Relaxed crystal structures

Na4OBr2 (I4/mmm), relaxed in PBE:
{"group": "I4/mmm", "cell": {"a": 4.559, "c": 15.067}, "sites": [["Na", "4c", 0, 0.5, 0], ["Na", "4e", 0, 0, 0.1518], ["O", "2a", 0, 0, 0], ["Br", "4e", 0, 0, 0.3486]]}

NaOH (C2/c), relaxed in PBE:
{"group": "C2/c", "cell": {"a": 10.641, "b": 5.912, "c": 4.847, "beta": 116.03}, "sites": [["Na", "8f", 0.1327, 0.1622, 0.153], ["O", "8f", 0.1232, 0.2323, 0.6277], ["H", "8f", 0.0988, 0.381, 0.6732]]}

NaOH (Pnma), relaxed in PBE:
{"group": "Pnma", "cell": {"a": 5.792, "b": 4.166, "c": 6.401}, "sites": [["Na", "4c", 0.8547, 0.25, 0.1086], ["O", "4c", 0.247, 0.25, 0.0428], ["H", "4c", 0.3874, 0.25, -0.0399]]}

NaOH (P63/m), relaxed in PBE:
{"group": "P6_3/m", "cell": {"a": 8.444, "c": 4.356}, "sites": [["Na", "6h", 0.4164, 0.0599, 0.25], ["O", "6h", 0.6917, 0.0639, 0.25], ["H", "6h", 0.7369, -0.0215, 0.25]]}

NaOH (R-3), relaxed in PBE:
{"group": "R-3", "cell": {"a": 15.222, "c": 3.845}, "sites": [["Na", "18f", 0.2689, 0.0618, 0.3057], ["O", "18f", 0.2308, 0.1921, 0.2038], ["H", "18f", 0.1583, 0.1487, 0.1724]]}
